Relaxed crystal structures

PbEu2I6 (R-3m), relaxed in r2SCAN+rVV10:
{"group": "R-3m", "cell": {"a": 4.614, "c": 63.159}, "sites": [["Pb", "3a", 0, 0, 0], ["Eu", "6c", 0, 0, 0.4444], ["I", "6c", 0, 0, 0.0821], ["I", "6c", 0, 0, 0.1932], ["I", "6c", 0, 0, 0.304]]}
